Relaxed structures from a DFT study of HNMe2 adsorbed on amorphous SiO2 with 4.1 OH per nm²

They can include metastable forms and reference structures, such as a clean host or a free molecule. Learned potentials proposed many of the starting structures, and made any amorphous part.

A slab (C2H19NO60Si29), relaxed in r2SCAN+rVV10 with the first 34 atoms held:
111
Lattice="12.0481 0 0 -0.1842 12.0409 0 0 0 32" pbc="T T F"
H 6.495 8.504 5
H 1.397 2.37 5.221
H 5.891 4.253 5.189
H 11.44 11.547 5.236
O 0.269 11.591 5.618
O 0.771 2.226 5.933
O 8.161 3.645 6.092
H 10.633 4.226 6.212
Si 6.606 3.958 6.436
Si 6.571 8.685 6.449
Si 0.771 0.764 6.654
O 7.192 10.182 6.744
H 2.94 4.14 6.884
Si 9.444 3.98 7.027
O 5.941 2.668 7.147
O 7.549 7.546 7.092
O 5.076 8.57 7.086
O 2.237 0.405 7.21
O 6.488 5.182 7.481
O 9.145 0.083 7.704
O 11.695 0.874 7.784
O 9.067 5.368 7.81
O 3.884 10.753 7.875
O 9.703 2.679 7.951
Si 7.654 6.183 7.968
Si 7.948 10.878 8
Si 3.326 0.06 8.346
Si 10.2 1.178 8.301
Si 4.285 9.267 8.312
O 8.806 9.659 8.647
O 2.967 8.441 8.835
O 6.863 11.426 9.101
O 5.329 9.28 9.562
O 2.308 11.819 9.685
Si 3.023 4.296 8.329
O 3.026 5.891 8.457
O 4.471 1.163 8.661
Si 5.369 2.512 8.669
O 4.389 3.744 8.991
O 1.814 3.589 9.152
O 7.312 6.417 9.533
Si 2.856 7.019 9.571
O 6.535 2.614 9.806
O 10.357 1.098 9.903
Si 9.19 9.459 10.213
O 1.413 6.778 10.267
O 11.729 3.281 10.542
O 10.679 9.981 10.487
O 4.137 7.031 10.578
Si 1.297 3.314 10.662
O 8.994 7.948 10.706
Si 7.109 11.491 10.705
O 9.045 3.179 10.788
Si 10.456 2.368 10.912
Si 4.966 8.4 10.913
O 7.985 0.857 11.026
Si 7.612 2.427 11.008
Si 7.654 7.067 10.968
Si 2 0.278 11.137
O 8.174 10.352 11.107
O 1.937 1.915 11.228
O 0.321 11.782 11.356
O 6.41 7.994 11.494
O 1.687 4.57 11.644
Si 1.162 6.127 11.738
O 5.868 11.349 11.733
Si 11.437 10.55 11.79
O 3.98 9.264 11.854
O 7.934 6.022 12.156
O 11.705 6.176 12.315
O 0.26 9.312 12.339
O 2.741 11.617 12.274
O 10.748 1.824 12.405
O 7.119 2.736 12.516
O 1.976 7.16 12.711
O 10.372 11.193 12.865
Si 3.36 10.27 12.959
Si 10.298 0.668 13.43
Si 1.166 8.429 13.366
H 7.95 10.291 13.373
Si 5.947 11.283 13.386
Si 8.286 6.412 13.717
O 9.705 7.219 13.692
O 8.761 0.935 13.796
O 7.112 10.245 13.85
Si 7.397 1.854 13.878
H 2.04 3.652 13.893
Si 11.183 6.556 13.855
O 2.279 9.482 13.885
O 4.553 10.706 13.941
O 6.244 0.726 13.987
H 6.995 8.214 14.163
O 7.117 7.284 14.398
O 0.14 7.752 14.414
O 8.506 5.054 14.581
O 11.268 0.879 14.736
H 9.477 4.96 14.8
O 11.12 5.279 14.784
H 0.241 2.529 14.974
C 1.981 3.648 14.979
H 7.699 3.699 15.04
H 11.955 4.268 15.032
O 7.357 2.783 15.17
H 11.329 0.143 15.349
H 2.646 2.882 15.379
N 0.588 3.398 15.389
H 2.287 4.623 15.355
C 0.417 3.311 16.85
H 11.418 3.108 17.068
H 1.044 2.522 17.265
H 0.693 4.268 17.29

A slab (C2H19NO60Si29), relaxed in r2SCAN+rVV10 with the first 34 atoms held:
111
Lattice="12.0481 0 0 -0.1842 12.0409 0 0 0 32" pbc="T T F"
H 6.495 8.504 5
H 1.397 2.37 5.221
H 5.891 4.253 5.189
H 11.44 11.547 5.236
O 0.269 11.591 5.618
O 0.771 2.226 5.933
O 8.161 3.645 6.092
H 10.633 4.226 6.212
Si 6.606 3.958 6.436
Si 6.571 8.685 6.449
Si 0.771 0.764 6.654
O 7.192 10.182 6.744
H 2.94 4.14 6.884
Si 9.444 3.98 7.027
O 5.941 2.668 7.147
O 7.549 7.546 7.092
O 5.076 8.57 7.086
O 2.237 0.405 7.21
O 6.488 5.182 7.481
O 9.145 0.083 7.704
O 11.695 0.874 7.784
O 9.067 5.368 7.81
O 3.884 10.753 7.875
O 9.703 2.679 7.951
Si 7.654 6.183 7.968
Si 7.948 10.878 8
Si 3.326 0.06 8.346
Si 10.2 1.178 8.301
Si 4.285 9.267 8.312
O 8.806 9.659 8.647
O 2.967 8.441 8.835
O 6.863 11.426 9.101
O 5.329 9.28 9.562
O 2.308 11.819 9.685
Si 3.014 4.292 8.329
O 3.019 5.888 8.455
O 4.473 1.162 8.661
Si 5.367 2.514 8.668
O 4.381 3.742 8.991
O 1.803 3.589 9.151
O 7.317 6.42 9.534
Si 2.854 7.018 9.566
O 6.535 2.624 9.8
O 10.348 1.092 9.903
Si 9.194 9.469 10.215
O 1.406 6.786 10.259
O 10.68 9.993 10.495
O 11.729 3.264 10.562
O 4.136 7.026 10.574
Si 1.296 3.308 10.666
O 8.996 7.957 10.713
Si 7.104 11.489 10.706
O 9.045 3.172 10.797
Si 10.452 2.349 10.928
Si 4.962 8.398 10.91
O 7.961 0.86 11.036
Si 7.605 2.433 11.008
Si 7.655 7.075 10.966
Si 2.009 0.28 11.14
O 8.177 10.359 11.106
O 1.954 1.916 11.224
O 0.331 11.786 11.364
O 6.406 7.991 11.496
O 1.691 4.577 11.634
Si 1.166 6.128 11.726
O 5.862 11.324 11.729
O 3.968 9.256 11.846
Si 11.429 10.57 11.803
O 7.94 6.03 12.157
O 11.706 6.166 12.315
O 2.756 11.618 12.272
O 10.728 1.802 12.416
O 0.239 9.316 12.35
O 7.096 2.759 12.509
O 1.968 7.168 12.701
O 10.372 11.216 12.873
Si 3.363 10.268 12.956
Si 1.165 8.444 13.36
Si 5.942 11.276 13.382
Si 10.269 0.672 13.476
H 7.989 10.365 13.465
Si 8.275 6.409 13.718
O 9.713 7.177 13.727
O 8.716 0.95 13.796
H 2.042 3.47 13.818
Si 11.203 6.568 13.84
Si 7.351 1.86 13.864
O 2.281 9.483 13.882
O 7.119 10.26 13.867
O 4.561 10.675 13.94
O 6.2 0.731 13.955
H 7.008 8.229 14.164
O 7.123 7.297 14.398
O 0.154 7.744 14.415
O 8.458 5.041 14.583
H 1.043 2.296 14.692
O 11.144 0.797 14.838
C 1.801 3.07 14.802
H 9.395 4.9 14.836
O 11.168 5.278 14.794
H 2.509 5.661 14.851
H 7.61 3.692 15.053
H 0.012 4.786 15.114
H 2.711 2.632 15.226
O 7.291 2.771 15.172
H 10.691 1.169 15.597
N 1.277 4.162 15.636
C 2.266 5.232 15.824
H 3.192 4.864 16.276
H 1.841 6.017 16.449
H 1.033 3.786 16.547

A slab (C2H19NO60Si29), relaxed in r2SCAN+rVV10 with the first 34 atoms held:
111
Lattice="12.0481 0 0 -0.1842 12.0409 0 0 0 32" pbc="T T F"
H 6.495 8.504 5
H 1.397 2.37 5.221
H 5.891 4.253 5.189
H 11.44 11.547 5.236
O 0.269 11.591 5.618
O 0.771 2.226 5.933
O 8.161 3.645 6.092
H 10.633 4.226 6.212
Si 6.606 3.958 6.436
Si 6.571 8.685 6.449
Si 0.771 0.764 6.654
O 7.192 10.182 6.744
H 2.94 4.14 6.884
Si 9.444 3.98 7.027
O 5.941 2.668 7.147
O 7.549 7.546 7.092
O 5.076 8.57 7.086
O 2.237 0.405 7.21
O 6.488 5.182 7.481
O 9.145 0.083 7.704
O 11.695 0.874 7.784
O 9.067 5.368 7.81
O 3.884 10.753 7.875
O 9.703 2.679 7.951
Si 7.654 6.183 7.968
Si 7.948 10.878 8
Si 3.326 0.06 8.346
Si 10.2 1.178 8.301
Si 4.285 9.267 8.312
O 8.806 9.659 8.647
O 2.967 8.441 8.835
O 6.863 11.426 9.101
O 5.329 9.28 9.562
O 2.308 11.819 9.685
Si 3.018 4.295 8.33
O 3.034 5.892 8.447
O 4.473 1.162 8.66
Si 5.368 2.512 8.668
O 4.382 3.739 8.992
O 1.805 3.611 9.166
O 7.317 6.421 9.534
Si 2.862 7.016 9.562
O 6.535 2.622 9.802
O 10.347 1.091 9.903
O 1.413 6.776 10.25
Si 9.196 9.468 10.213
O 10.685 9.991 10.483
O 11.727 3.262 10.564
O 4.139 7.025 10.574
Si 1.292 3.311 10.675
O 8.999 7.956 10.714
Si 7.106 11.485 10.706
O 9.043 3.17 10.798
Si 10.45 2.346 10.931
Si 4.964 8.399 10.911
O 7.96 0.857 11.038
Si 7.604 2.43 11.011
Si 7.657 7.075 10.966
Si 2.009 0.282 11.14
O 8.18 10.357 11.104
O 1.956 1.92 11.227
O 0.327 11.796 11.358
O 6.408 7.99 11.496
O 1.67 4.577 11.661
Si 1.151 6.137 11.718
O 5.864 11.314 11.729
O 3.965 9.254 11.845
Si 11.433 10.572 11.79
O 7.941 6.026 12.154
O 11.685 6.203 12.285
O 0.258 9.323 12.325
O 2.753 11.618 12.271
O 10.727 1.798 12.419
O 7.096 2.754 12.513
O 1.959 7.16 12.705
O 10.368 11.204 12.859
Si 3.363 10.268 12.955
Si 1.165 8.45 13.351
Si 5.947 11.266 13.383
Si 10.275 0.657 13.474
H 7.993 10.353 13.486
Si 8.267 6.392 13.719
O 9.694 7.181 13.74
O 8.725 0.951 13.798
Si 11.19 6.59 13.82
Si 7.356 1.852 13.868
O 2.283 9.481 13.88
O 7.116 10.244 13.869
O 4.562 10.671 13.939
O 6.208 0.721 13.953
H 2.012 4.48 13.986
H 6.988 8.194 14.184
H 1.145 2.328 14.355
O 7.102 7.259 14.404
O 0.136 7.767 14.398
O 8.472 5.019 14.57
O 11.169 0.725 14.821
H 0.114 4.823 14.825
H 9.407 4.874 14.817
O 11.212 5.277 14.751
N 1.582 4.312 14.892
H 7.608 3.68 15.064
H 2.685 2.514 15.23
O 7.283 2.762 15.176
C 1.652 2.87 15.152
H 10.884 1.326 15.511
H 2.258 6.154 15.637
C 2.296 5.098 15.904
H 3.341 4.791 16.006
H 1.145 2.653 16.093
H 1.798 4.97 16.866

A slab (C2H19NO60Si29), relaxed in r2SCAN+rVV10 with the first 34 atoms held:
111
Lattice="12.0481 0 0 -0.1842 12.0409 0 0 0 32" pbc="T T F"
H 6.495 8.504 5
H 1.397 2.37 5.221
H 5.891 4.253 5.189
H 11.44 11.547 5.236
O 0.269 11.591 5.618
O 0.771 2.226 5.933
O 8.161 3.645 6.092
H 10.633 4.226 6.212
Si 6.606 3.958 6.436
Si 6.571 8.685 6.449
Si 0.771 0.764 6.654
O 7.192 10.182 6.744
H 2.94 4.14 6.884
Si 9.444 3.98 7.027
O 5.941 2.668 7.147
O 7.549 7.546 7.092
O 5.076 8.57 7.086
O 2.237 0.405 7.21
O 6.488 5.182 7.481
O 9.145 0.083 7.704
O 11.695 0.874 7.784
O 9.067 5.368 7.81
O 3.884 10.753 7.875
O 9.703 2.679 7.951
Si 7.654 6.183 7.968
Si 7.948 10.878 8
Si 3.326 0.06 8.346
Si 10.2 1.178 8.301
Si 4.285 9.267 8.312
O 8.806 9.659 8.647
O 2.967 8.441 8.835
O 6.863 11.426 9.101
O 5.329 9.28 9.562
O 2.308 11.819 9.685
Si 3.019 4.296 8.33
O 3.036 5.893 8.446
O 4.473 1.162 8.66
Si 5.368 2.512 8.668
O 4.382 3.739 8.992
O 1.805 3.613 9.167
O 7.318 6.422 9.534
Si 2.863 7.016 9.562
O 6.535 2.621 9.802
O 10.347 1.091 9.903
Si 9.196 9.468 10.213
O 1.414 6.773 10.25
O 10.684 9.993 10.482
O 11.727 3.262 10.563
O 4.139 7.026 10.575
Si 1.292 3.312 10.675
O 9 7.956 10.714
Si 7.106 11.486 10.706
O 9.043 3.171 10.797
Si 10.449 2.347 10.93
Si 4.965 8.399 10.911
O 7.96 0.858 11.039
Si 7.604 2.43 11.011
Si 7.657 7.075 10.967
Si 2.009 0.283 11.14
O 8.179 10.357 11.104
O 1.957 1.921 11.226
O 0.327 11.798 11.357
O 6.408 7.99 11.497
O 1.671 4.577 11.663
Si 1.153 6.137 11.72
O 5.864 11.315 11.729
O 3.966 9.255 11.845
Si 11.432 10.574 11.79
O 7.943 6.026 12.154
O 11.687 6.202 12.288
O 0.259 9.326 12.323
O 2.754 11.618 12.27
O 10.726 1.8 12.418
O 7.098 2.755 12.513
O 1.959 7.164 12.704
O 10.368 11.206 12.859
Si 3.364 10.27 12.954
Si 1.164 8.454 13.35
Si 5.947 11.267 13.382
Si 10.274 0.659 13.474
H 7.993 10.354 13.484
Si 8.269 6.391 13.719
O 9.696 7.18 13.741
O 8.726 0.954 13.8
Si 11.193 6.591 13.823
Si 7.356 1.854 13.868
O 2.283 9.483 13.88
O 7.116 10.245 13.869
O 4.562 10.673 13.939
O 6.208 0.723 13.953
H 1.982 4.371 13.976
H 6.989 8.193 14.184
O 7.104 7.258 14.404
O 0.136 7.772 14.397
H 1.114 2.277 14.576
O 8.474 5.017 14.569
O 11.17 0.729 14.82
H 0.117 4.823 14.835
H 9.409 4.874 14.82
O 11.217 5.28 14.757
N 1.581 4.299 14.907
H 7.608 3.68 15.064
O 7.28 2.763 15.176
C 1.637 2.89 15.309
H 2.666 2.53 15.412
H 2.321 6.19 15.446
H 10.876 1.317 15.518
C 2.341 5.166 15.816
H 3.382 4.843 15.919
H 1.137 2.776 16.273
H 1.869 5.146 16.799

A slab (C2H19NO60Si29), relaxed in r2SCAN+rVV10 with the first 34 atoms held:
111
Lattice="12.0481 0 0 -0.1842 12.0409 0 0 0 32" pbc="T T F"
H 6.495 8.504 5
H 1.397 2.37 5.221
H 5.891 4.253 5.189
H 11.44 11.547 5.236
O 0.269 11.591 5.618
O 0.771 2.226 5.933
O 8.161 3.645 6.092
H 10.633 4.226 6.212
Si 6.606 3.958 6.436
Si 6.571 8.685 6.449
Si 0.771 0.764 6.654
O 7.192 10.182 6.744
H 2.94 4.14 6.884
Si 9.444 3.98 7.027
O 5.941 2.668 7.147
O 7.549 7.546 7.092
O 5.076 8.57 7.086
O 2.237 0.405 7.21
O 6.488 5.182 7.481
O 9.145 0.083 7.704
O 11.695 0.874 7.784
O 9.067 5.368 7.81
O 3.884 10.753 7.875
O 9.703 2.679 7.951
Si 7.654 6.183 7.968
Si 7.948 10.878 8
Si 3.326 0.06 8.346
Si 10.2 1.178 8.301
Si 4.285 9.267 8.312
O 8.806 9.659 8.647
O 2.967 8.441 8.835
O 6.863 11.426 9.101
O 5.329 9.28 9.562
O 2.308 11.819 9.685
Si 3.02 4.296 8.33
O 3.034 5.893 8.449
O 4.473 1.162 8.66
Si 5.37 2.512 8.669
O 4.384 3.741 8.991
O 1.807 3.613 9.167
O 7.315 6.422 9.533
Si 2.862 7.017 9.564
O 6.534 2.621 9.807
O 10.35 1.094 9.903
Si 9.194 9.465 10.213
O 1.413 6.78 10.255
O 10.683 9.989 10.48
O 11.725 3.27 10.555
O 4.138 7.027 10.576
Si 1.291 3.316 10.675
O 8.998 7.953 10.714
Si 7.106 11.486 10.705
O 9.044 3.171 10.799
Si 10.453 2.352 10.927
Si 4.964 8.4 10.911
O 7.969 0.855 11.029
Si 7.607 2.426 11.014
Si 7.655 7.073 10.967
Si 2.005 0.284 11.138
O 8.176 10.353 11.105
O 1.951 1.921 11.222
O 0.323 11.797 11.355
O 6.407 7.99 11.498
O 1.663 4.579 11.663
Si 1.147 6.138 11.721
O 5.865 11.322 11.73
O 3.966 9.257 11.845
Si 11.431 10.57 11.786
O 7.938 6.021 12.152
O 11.68 6.218 12.282
O 0.265 9.325 12.316
O 2.749 11.62 12.27
O 10.742 1.807 12.415
O 7.107 2.738 12.52
O 1.958 7.156 12.713
O 10.363 11.196 12.858
Si 3.362 10.272 12.953
Si 1.165 8.452 13.348
H 7.972 10.314 13.419
Si 5.948 11.263 13.383
Si 10.291 0.666 13.462
Si 8.265 6.385 13.719
O 9.683 7.194 13.733
O 8.734 0.918 13.783
Si 11.18 6.604 13.816
Si 7.376 1.836 13.874
O 2.281 9.485 13.88
O 7.116 10.231 13.856
O 4.56 10.675 13.938
O 6.22 0.712 13.968
H 1.29 2.558 14
H 2.108 4.761 14.18
H 6.978 8.179 14.186
O 7.094 7.244 14.406
O 0.126 7.785 14.394
O 8.483 5.014 14.566
O 11.22 0.867 14.774
H 0.113 4.861 14.845
H 9.421 4.868 14.807
O 11.201 5.299 14.751
C 1.68 2.935 14.944
N 1.576 4.398 14.965
H 2.712 2.592 15.073
H 7.64 3.661 15.071
O 7.309 2.745 15.181
H 11.077 0.283 15.52
H 1.066 2.524 15.744
H 2.042 6.07 16.141
C 2.111 4.984 16.199
H 3.152 4.697 16.377
H 1.506 4.645 17.041

A slab (H12O60Si29), relaxed in r2SCAN+rVV10 with the first 34 atoms held:
101
Lattice="12.0481 0 0 -0.1842 12.0409 0 0 0 28" pbc="T T F"
H 6.495 8.504 5
H 1.397 2.37 5.221
H 5.891 4.253 5.189
H 11.44 11.547 5.236
O 0.269 11.591 5.618
O 0.771 2.226 5.933
O 8.161 3.645 6.092
H 10.633 4.226 6.212
Si 6.606 3.958 6.436
Si 6.571 8.685 6.449
Si 0.771 0.764 6.654
O 7.192 10.182 6.744
H 2.94 4.14 6.884
Si 9.444 3.98 7.027
O 5.941 2.668 7.147
O 7.549 7.546 7.092
O 5.076 8.57 7.086
O 2.237 0.405 7.21
O 6.488 5.182 7.481
O 9.145 0.083 7.704
O 11.695 0.874 7.784
O 9.067 5.368 7.81
O 3.884 10.753 7.875
O 9.703 2.679 7.951
Si 7.654 6.183 7.968
Si 7.948 10.878 8
Si 3.326 0.06 8.346
Si 10.2 1.178 8.301
Si 4.285 9.267 8.312
O 8.806 9.659 8.647
O 2.967 8.441 8.835
O 6.863 11.426 9.101
O 5.329 9.28 9.562
O 2.308 11.819 9.685
Si 3.018 4.295 8.329
O 3.017 5.892 8.453
O 4.471 1.165 8.66
Si 5.367 2.514 8.669
O 4.386 3.747 8.988
O 1.81 3.596 9.157
O 7.322 6.419 9.536
Si 2.854 7.018 9.568
O 6.529 2.622 9.81
O 10.353 1.096 9.902
Si 9.196 9.473 10.215
O 1.409 6.779 10.271
O 11.73 3.28 10.547
O 10.681 9.997 10.502
O 4.136 7.026 10.574
Si 1.298 3.309 10.669
O 9.001 7.96 10.714
Si 7.107 11.491 10.705
O 9.042 3.181 10.775
Si 10.453 2.366 10.912
Si 4.96 8.4 10.91
O 7.966 0.862 11.034
Si 7.61 2.434 11.011
Si 7.655 7.082 10.965
Si 2.011 0.279 11.142
O 8.178 10.361 11.104
O 1.947 1.913 11.217
O 0.336 11.779 11.374
O 6.407 7.997 11.489
O 1.69 4.568 11.65
Si 1.18 6.119 11.738
O 5.863 11.322 11.725
O 3.964 9.254 11.846
Si 11.427 10.572 11.814
O 7.941 6.051 12.17
O 11.714 6.14 12.341
O 2.767 11.621 12.268
O 10.728 1.833 12.403
O 0.226 9.309 12.364
O 7.134 2.757 12.523
O 1.965 7.17 12.71
O 10.37 11.221 12.886
Si 3.371 10.274 12.956
Si 1.174 8.449 13.366
Si 5.954 11.276 13.377
Si 10.308 0.702 13.471
H 8.014 10.405 13.474
Si 8.236 6.461 13.73
O 8.751 0.936 13.808
Si 11.197 6.6 13.831
O 9.706 7.182 13.757
O 6.23 0.726 13.949
Si 7.387 1.85 13.876
O 2.282 9.496 13.882
O 7.139 10.262 13.853
O 4.576 10.671 13.936
H 7.032 8.344 14.131
O 7.112 7.406 14.364
O 0.154 7.748 14.421
O 8.343 5.111 14.631
O 11.264 0.96 14.751
O 11.111 5.308 14.825
H 11.836 4.682 14.887
H 9.249 4.928 14.928
H 7.536 3.698 15.072
O 7.315 2.753 15.186
H 11.2 0.381 15.511
